Relaxed structures: Pm-3m ThRh3(110) on I4/mmm Pt2Si(112)

3 cells of ThRh3(110) on 3 of Pt2Si(112), with [1-11] along [1-31]; the film is strained by −0.4% and −3.8% in the plane and +2.3% along its normal. The learned potential PET-MAD placed the film on the substrate, for up to three pairs of terminations. DFT then relaxed up to 6 Å on each side of the interface, with the rest of the substrate held and the rest of the film rigid, and the same atoms of each slab alone.

The interface (36 Pt, 36 Rh, 18 Si and 12 Th atoms), relaxed in r2SCAN+rVV10:
102
Lattice="4.0764 5.569 0 -8.1529 5.569 0 0 0 35.84" pbc="T T F"
Si -1.663 2.789 6.816
Si -5.739 8.358 6.816
Si -1.663 8.358 6.816
Pt 0.376 1.43 6.929
Pt -3.699 4.143 6.932
Pt 0.377 4.143 6.932
Pt -3.7 6.999 6.929
Pt 0.376 6.999 6.929
Pt -3.699 9.712 6.932
Si -7.79 5.572 8.82
Si -3.714 5.572 8.82
Si 0.363 5.572 8.82
Pt -1.672 1.387 8.887
Pt -5.749 4.185 8.89
Pt -1.672 4.186 8.89
Pt 2.404 4.186 8.89
Pt -5.748 6.956 8.887
Pt -1.672 6.956 8.887
Pt 0.334 1.393 10.88
Si -1.706 2.785 10.873
Pt -3.743 4.177 10.88
Pt 0.334 4.177 10.88
Pt -3.742 6.962 10.88
Pt 0.334 6.962 10.88
Si -5.783 8.354 10.873
Si -1.706 8.354 10.873
Pt -3.743 9.746 10.88
Pt -1.719 1.383 12.861
Pt -5.798 4.173 12.886
Pt -1.704 4.182 12.873
Pt 2.38 4.178 12.9
Si -7.818 5.556 12.918
Si -3.753 5.573 12.89
Si 0.33 5.57 12.91
Pt -5.776 6.962 12.87
Pt -1.714 6.962 12.889
Pt 0.35 1.408 14.811
Si -1.709 2.777 14.847
Pt -3.776 4.173 14.834
Pt 0.332 4.199 14.902
Pt -3.743 6.957 14.891
Pt 0.303 6.954 14.898
Si -1.734 8.331 14.94
Si -5.771 8.364 14.917
Pt -3.749 9.771 14.94
Pt -1.633 1.316 16.66
Pt -1.769 4.212 16.708
Pt -5.71 4.2 16.822
Pt -5.875 6.879 16.769
Pt 2.282 4.094 16.944
Si -3.764 5.735 17.03
Pt -1.69 6.987 16.996
Si 0.337 5.6 17.096
Si -3.802 10.305 17.849
Rh 0.272 1.363 18.564
Rh -3.549 4.182 18.759
Rh -4.849 7.96 18.895
Rh -1.009 5.08 19.043
Rh 1.842 5.983 19.018
Rh -2.432 8.678 19.023
Th -5.666 5.582 20.141
Rh -1.588 2.739 20.222
Th 1.105 3.609 20.207
Rh -2.969 6.432 20.244
Th -0.207 7.437 20.233
Rh -4.317 10.247 20.261
Rh 0.458 1.346 21.71
Rh -3.649 4.172 21.702
Rh -4.99 7.863 21.712
Rh -2.246 8.826 21.734
Rh -0.882 5.092 21.765
Rh 1.791 5.974 21.758
Th -1.589 2.76 23.185
Rh 1.138 3.679 23.206
Rh -5.665 5.553 23.181
Th -2.951 6.474 23.198
Rh -0.235 7.405 23.217
Th -4.296 10.185 23.226
Rh 0.451 1.367 24.662
Rh -3.628 4.155 24.657
Rh -0.908 5.08 24.662
Rh 1.808 6.011 24.657
Rh -4.986 7.868 24.657
Rh -2.266 8.793 24.662
Th 1.132 3.69 26.145
Th -5.662 5.547 26.145
Th -0.227 7.403 26.145
Rh -1.586 2.758 26.167
Rh -2.945 6.47 26.167
Rh -4.304 10.183 26.167
Rh 0.426 1.357 27.668
Rh -3.599 4.163 27.678
Rh -0.933 5.07 27.668
Rh 1.837 6.019 27.678
Rh -4.957 7.876 27.678
Rh -2.292 8.783 27.668
Rh 1.129 3.684 28.985
Rh -5.665 5.541 28.985
Rh -0.23 7.397 28.985
Th -1.587 2.76 29.052
Th -2.946 6.473 29.052
Th -4.305 10.185 29.052

The strained slab of Pm-3m ThRh3(110) alone (36 Rh and 12 Th atoms), relaxed in r2SCAN+rVV10:
48
Lattice="4.0764 5.569 0 -8.1529 5.569 0 0 0 23.04" pbc="T T F"
Rh 0.353 1.354 6.513
Rh -3.531 4.172 6.513
Rh -1.007 5.068 6.512
Rh 1.904 6.028 6.514
Rh -4.889 7.884 6.513
Rh -2.365 8.778 6.512
Th 1.127 3.691 7.576
Th -5.668 5.546 7.575
Th -0.23 7.404 7.577
Rh -1.589 2.764 7.808
Rh -2.949 6.475 7.807
Rh -4.308 10.187 7.808
Rh 0.485 1.384 9.216
Rh -3.664 4.143 9.215
Rh -0.875 5.098 9.216
Rh 1.772 5.998 9.216
Rh -5.022 7.853 9.215
Rh -2.233 8.809 9.216
Rh 1.128 3.691 10.649
Rh -5.667 5.547 10.649
Rh -0.23 7.404 10.65
Th -1.589 2.764 10.68
Th -2.948 6.476 10.68
Th -4.307 10.188 10.68
Rh 0.449 1.37 12.128
Rh -3.63 4.157 12.122
Rh -0.91 5.082 12.128
Rh 1.805 6.014 12.122
Rh -4.989 7.87 12.122
Rh -2.269 8.795 12.128
Rh -1.588 2.76 13.633
Th 1.13 3.693 13.61
Th -5.664 5.549 13.61
Rh -2.947 6.473 13.633
Th -0.229 7.405 13.61
Rh -4.306 10.185 13.633
Rh 0.423 1.359 15.133
Rh -3.601 4.166 15.143
Rh -0.935 5.072 15.133
Rh 1.834 6.022 15.143
Rh -4.96 7.878 15.143
Rh -2.294 8.785 15.133
Th -1.589 2.763 16.517
Rh 1.126 3.687 16.451
Rh -5.668 5.543 16.451
Th -2.948 6.475 16.517
Rh -0.232 7.4 16.451
Th -4.307 10.188 16.517

The interface (36 Pt, 36 Rh, 18 Si and 12 Th atoms), relaxed in r2SCAN+rVV10:
102
Lattice="4.0764 5.569 0 -8.1529 5.569 0 0 0 35.84" pbc="T T F"
Si -1.663 2.789 6.566
Si -5.739 8.358 6.566
Si -1.663 8.358 6.566
Pt 0.376 1.43 6.679
Pt -3.699 4.143 6.682
Pt 0.377 4.143 6.682
Pt -3.7 6.999 6.679
Pt 0.376 6.999 6.679
Pt -3.699 9.712 6.682
Pt -1.672 1.387 8.637
Pt -5.749 4.185 8.64
Pt -1.672 4.186 8.64
Pt 2.404 4.186 8.64
Si -7.79 5.572 8.57
Si -3.714 5.572 8.57
Si 0.363 5.572 8.57
Pt -5.748 6.956 8.637
Pt -1.672 6.956 8.637
Pt 0.334 1.393 10.631
Si -1.706 2.785 10.623
Pt -3.743 4.177 10.63
Pt 0.334 4.177 10.63
Pt -3.742 6.962 10.631
Pt 0.334 6.962 10.631
Si -5.783 8.354 10.623
Si -1.706 8.354 10.623
Pt -3.743 9.746 10.63
Pt -1.7 1.385 12.607
Pt -1.696 4.19 12.628
Pt 2.373 4.18 12.632
Si -3.76 5.579 12.63
Si 0.33 5.573 12.643
Pt -5.816 6.959 12.628
Pt -1.707 6.979 12.641
Pt -5.778 4.16 12.673
Si -7.812 5.542 12.668
Pt 0.263 1.399 14.627
Si -1.713 2.79 14.628
Pt -3.724 4.207 14.605
Pt -3.726 7.012 14.575
Pt 0.344 6.985 14.578
Si -5.799 8.38 14.629
Pt 0.34 4.204 14.665
Pt -3.711 9.75 14.693
Si -1.677 8.297 14.905
Pt -1.884 1.349 16.642
Pt -1.734 4.071 16.641
Si -3.645 5.723 16.611
Pt -5.91 7.033 16.584
Pt 2.416 4.157 16.682
Pt -5.559 4.393 16.675
Si -7.923 5.698 16.762
Si 0.296 5.267 16.942
Pt -0.638 7.446 17.094
Rh -3.392 8.101 17.122
Rh -2.288 5.983 18.431
Rh 0.084 1.95 18.562
Rh -7.048 4.969 18.803
Rh -0.356 4.413 19.112
Th -3.346 3.493 19.232
Th 2.288 5.498 19.431
Th -4.929 7.248 19.393
Rh -1.983 8.258 19.474
Rh 1.377 3.144 20.825
Rh 0.048 6.789 20.789
Rh -1.3 2.237 20.87
Rh -5.359 4.889 20.924
Rh -2.775 5.895 20.96
Rh -4.015 9.529 20.988
Rh -3.319 3.53 22.307
Th -0.629 4.53 22.342
Rh 2.091 5.436 22.343
Th -7.42 6.361 22.292
Rh -4.725 7.261 22.36
Th -1.945 8.178 22.422
Rh -1.278 2.177 23.83
Rh 1.443 3.102 23.828
Rh -5.351 4.959 23.828
Rh -2.636 5.89 23.83
Rh 0.084 6.815 23.828
Rh -3.995 9.603 23.83
Th -3.31 3.57 25.286
Rh -0.599 4.499 25.32
Th 2.125 5.426 25.286
Rh -7.394 6.356 25.32
Th -4.669 7.282 25.286
Rh -1.958 8.212 25.32
Rh 1.391 3.087 26.689
Rh -5.403 4.944 26.689
Rh 0.032 6.8 26.689
Rh -1.232 2.197 26.79
Rh -2.591 5.91 26.79
Rh -3.95 9.623 26.79
Rh -3.343 3.568 28.128
Rh 2.093 5.424 28.128
Rh -4.702 7.28 28.128
Th -0.755 4.427 28.439
Th -7.549 6.283 28.439
Th -2.114 8.14 28.439
Rh 1.59 3.135 29.31
Rh -5.204 4.992 29.31
Rh 0.231 6.848 29.31

The strained slab of Pm-3m ThRh3(110) alone (36 Rh and 12 Th atoms), relaxed in r2SCAN+rVV10:
48
Lattice="4.0764 5.569 0 -8.1529 5.569 0 0 0 25.6" pbc="T T F"
Rh -4.181 9.227 7.365
Rh -2.346 6.111 7.733
Rh -0.18 1.861 8.27
Th -4.966 7.186 8.385
Rh -6.839 5.459 8.513
Th -3.468 3.635 8.584
Th 1.991 5.369 8.649
Rh -0.772 4.389 8.828
Rh -2.022 8.419 8.852
Rh -0.021 6.863 10.028
Rh 1.303 3.139 10.16
Rh -4.175 9.509 10.193
Rh -1.526 2.209 10.338
Rh -2.729 5.934 10.271
Rh -5.231 5.002 10.377
Rh 2.028 5.425 11.611
Th -7.5 6.351 11.618
Rh -4.796 7.325 11.643
Rh -3.397 3.555 11.665
Th -0.671 4.551 11.729
Th -2.043 8.217 11.735
Rh -1.347 2.196 13.17
Rh 1.374 3.121 13.168
Rh -5.42 4.977 13.168
Rh -2.706 5.909 13.17
Rh 0.015 6.833 13.168
Rh -4.064 9.621 13.17
Th -3.38 3.588 14.626
Th 2.056 5.445 14.626
Th -4.738 7.301 14.626
Rh -0.669 4.518 14.66
Rh -7.463 6.374 14.66
Rh -2.028 8.23 14.66
Rh 1.322 3.106 16.029
Rh -5.472 4.962 16.029
Rh -0.037 6.819 16.029
Rh -1.302 2.216 16.13
Rh -2.66 5.928 16.13
Rh -4.019 9.641 16.13
Rh -3.412 3.586 17.468
Rh 2.023 5.442 17.468
Rh -4.771 7.299 17.468
Th 0.535 0.733 17.779
Th -0.824 4.445 17.779
Th -2.183 8.158 17.779
Rh 1.521 3.154 18.65
Rh -5.273 5.01 18.65
Rh 0.162 6.867 18.65

The interface (36 Pt, 36 Rh, 18 Si and 12 Th atoms), relaxed in r2SCAN+rVV10:
102
Lattice="4.0764 5.569 0 -8.1529 5.569 0 0 0 35.84" pbc="T T F"
Si -1.663 2.789 6.654
Si -5.739 8.358 6.654
Si -1.663 8.358 6.654
Pt 0.376 1.43 6.768
Pt -3.699 4.143 6.771
Pt 0.377 4.143 6.771
Pt -3.7 6.999 6.768
Pt 0.376 6.999 6.768
Pt -3.699 9.712 6.771
Pt -1.672 1.387 8.725
Pt -5.749 4.185 8.728
Pt -1.672 4.186 8.728
Pt 2.404 4.186 8.728
Si -7.79 5.572 8.659
Si -3.714 5.572 8.659
Si 0.363 5.572 8.659
Pt -5.748 6.956 8.725
Pt -1.672 6.956 8.725
Pt 0.334 1.393 10.719
Si -1.706 2.785 10.712
Pt -3.743 4.177 10.719
Pt 0.334 4.177 10.719
Pt -3.742 6.962 10.719
Pt 0.334 6.962 10.719
Si -5.783 8.354 10.712
Si -1.706 8.354 10.712
Pt -3.743 9.746 10.719
Pt -1.723 1.388 12.727
Pt -5.797 4.162 12.749
Pt -1.699 4.181 12.721
Pt 2.377 4.178 12.728
Si -7.824 5.562 12.749
Si -3.749 5.567 12.706
Si 0.326 5.573 12.75
Pt -5.799 6.954 12.721
Pt -1.702 6.974 12.749
Pt 0.305 1.389 14.737
Si -1.72 2.768 14.734
Pt -3.787 4.156 14.677
Pt 0.338 4.174 14.738
Pt -3.72 6.975 14.678
Si -5.789 8.363 14.733
Pt 0.298 6.945 14.779
Pt -3.731 9.756 14.778
Si -1.716 8.352 14.946
Pt -1.764 4.221 16.625
Si -3.759 5.563 16.648
Pt -5.751 6.907 16.623
Pt 2.379 4.166 16.748
Pt -1.742 1.396 16.753
Pt -5.777 4.177 16.929
Si -7.83 5.566 16.869
Si 0.313 5.564 16.872
Pt -1.741 6.951 16.923
Rh -0.412 4.795 18.997
Rh -7.104 6.318 18.998
Th -3.156 3.53 19.101
Th -4.364 7.58 19.106
Rh -1.722 8.34 19.217
Th 2.356 5.555 19.379
Rh -1.004 2.357 20.561
Rh 1.635 3.186 20.564
Rh -5.132 5.115 20.565
Rh -2.389 5.994 20.564
Rh 0.286 6.92 20.698
Rh -3.73 9.76 20.698
Rh -3.095 3.71 22.033
Rh -4.428 7.399 22.034
Th -0.39 4.607 22.142
Rh 2.353 5.555 22.143
Th -7.133 6.503 22.143
Th -1.723 8.339 22.155
Rh -1.066 2.309 23.586
Rh 1.696 3.231 23.586
Rh -5.099 5.099 23.579
Rh -2.423 6.01 23.579
Rh 0.326 6.95 23.599
Rh -3.771 9.728 23.599
Th -3.08 3.698 25.07
Rh -0.364 4.626 25.06
Th 2.355 5.555 25.07
Rh -7.158 6.482 25.06
Th -4.439 7.411 25.07
Rh -1.723 8.338 25.06
Rh -1.006 2.322 26.495
Rh 1.632 3.221 26.491
Rh -5.162 5.077 26.491
Rh -2.365 6.035 26.495
Rh 0.274 6.934 26.491
Rh -3.724 9.748 26.495
Rh -3.085 3.697 27.909
Rh 2.351 5.553 27.909
Rh -4.443 7.409 27.909
Th -0.367 4.625 28.199
Th -7.161 6.481 28.199
Th -1.726 8.337 28.199
Rh -1.16 2.266 29.209
Rh 1.79 3.265 29.204
Rh -5.004 5.122 29.204
Rh -2.519 5.978 29.209
Rh 0.432 6.978 29.204
Rh -3.878 9.691 29.209

The strained slab of Pm-3m ThRh3(110) alone (36 Rh and 12 Th atoms), relaxed in r2SCAN+rVV10:
48
Lattice="4.0764 5.569 0 -8.1529 5.569 0 0 0 23.04" pbc="T T F"
Th -3.085 3.692 6.523
Th 2.35 5.548 6.522
Th -4.444 7.405 6.523
Rh -0.369 4.62 6.604
Rh -7.163 6.476 6.604
Rh -1.728 8.332 6.604
Rh -1.057 2.295 7.875
Rh 1.679 3.232 7.874
Rh -5.115 5.088 7.875
Rh -2.415 6.008 7.875
Rh 0.32 6.945 7.875
Rh -3.774 9.72 7.875
Rh -3.086 3.691 9.352
Rh 2.349 5.548 9.352
Rh -4.445 7.404 9.352
Th -0.368 4.62 9.45
Th -7.162 6.476 9.45
Th -1.727 8.333 9.451
Rh -1.07 2.298 10.906
Rh 1.693 3.229 10.907
Rh -5.101 5.085 10.907
Rh -2.429 6.01 10.906
Rh 0.335 6.942 10.907
Rh -3.788 9.723 10.906
Th -3.084 3.692 12.377
Rh -0.368 4.619 12.367
Th 2.351 5.548 12.377
Rh -7.162 6.475 12.367
Th -4.443 7.404 12.377
Rh -1.727 8.332 12.367
Rh -1.01 2.315 13.803
Rh 1.629 3.214 13.798
Rh -5.165 5.071 13.798
Rh -2.369 6.028 13.803
Rh 0.27 6.927 13.798
Rh -3.727 9.741 13.803
Rh -3.088 3.69 15.217
Rh 2.347 5.546 15.217
Rh -4.447 7.403 15.217
Th -0.371 4.618 15.506
Th -7.165 6.474 15.506
Th -1.73 8.331 15.506
Rh -1.164 2.259 16.516
Rh 1.787 3.259 16.511
Rh -5.007 5.115 16.511
Rh -2.523 5.972 16.516
Rh 0.428 6.971 16.511
Rh -3.882 9.684 16.516
